Relaxed point defects in Ba2Zr3S8 (C2/m)

Each is one defect in a periodic cell, named by the atoms that it adds and removes. Nearby atoms may have rearranged, and its site needn't be the most stable one. Unless it was free, the lattice is the bulk crystal's, which may come from another functional.

One S vacancy (Ba10S39Zr15), relaxed in r2SCAN+rVV10:
64
Lattice="-6.403 9.5686 0.0126 0 -19.1371 0 -17.8213 19.1371 13.79" pbc="T T T"
S -1.562 -13.404 0.397
S -1.562 -5.733 0.397
S -1.674 -1.873 0.422
S -1.674 1.873 0.422
S -5.977 -1.808 2.443
S -5.977 1.808 2.443
S -5.895 -9.569 2.506
S -5.892 -5.758 2.473
S -5.892 5.758 2.473
Zr -7.625 -7.659 3.031
Zr -7.598 -3.83 3.01
Zr -7.598 3.83 3.01
Zr -7.625 7.659 3.031
S -9.294 -5.719 3.314
Zr -7.597 0 3.343
S -9.294 5.719 3.314
S -9.301 9.569 3.338
S -9.284 -1.865 3.353
S -9.284 1.865 3.353
Ba -10.854 -3.811 5.196
Ba -10.854 3.811 5.196
Ba -10.776 7.631 5.232
Ba -10.776 11.506 5.232
Ba -10.951 0 5.278
S -13.268 5.758 5.408
S -13.268 13.379 5.408
S -13.362 -1.937 5.458
S -13.362 1.937 5.458
S -13.266 9.569 5.599
S -10.88 -3.825 8.287
S -10.88 3.825 8.287
S -10.876 7.671 8.315
S -10.876 11.466 8.315
S -10.901 0 8.375
Ba -13.329 5.763 8.504
Ba -13.329 13.374 8.504
Ba -13.327 -1.912 8.553
Ba -13.327 1.912 8.553
Ba -13.341 9.569 8.649
S -14.874 0 10.417
S -14.879 3.822 10.383
S -14.919 7.646 10.444
S -14.919 11.491 10.444
S -14.879 15.315 10.383
Zr -16.562 1.896 10.714
Zr -16.559 5.685 10.657
Zr -16.559 13.452 10.657
Zr -16.562 17.241 10.714
Zr -16.592 9.569 10.794
S -18.284 3.804 11.269
S -18.284 15.333 11.269
S -18.277 19.137 11.304
S -18.273 7.596 11.361
S -18.273 11.541 11.361
S -22.47 7.68 13.332
S -22.47 11.457 13.332
S -22.352 15.114 13.305
S -22.352 23.16 13.305
S -22.751 19.137 13.417
Zr -23.896 16.863 13.735
Zr -23.896 21.412 13.735
Zr -17.813 3.673 13.764
Zr -24.152 9.569 13.797
Zr -17.813 15.464 13.764
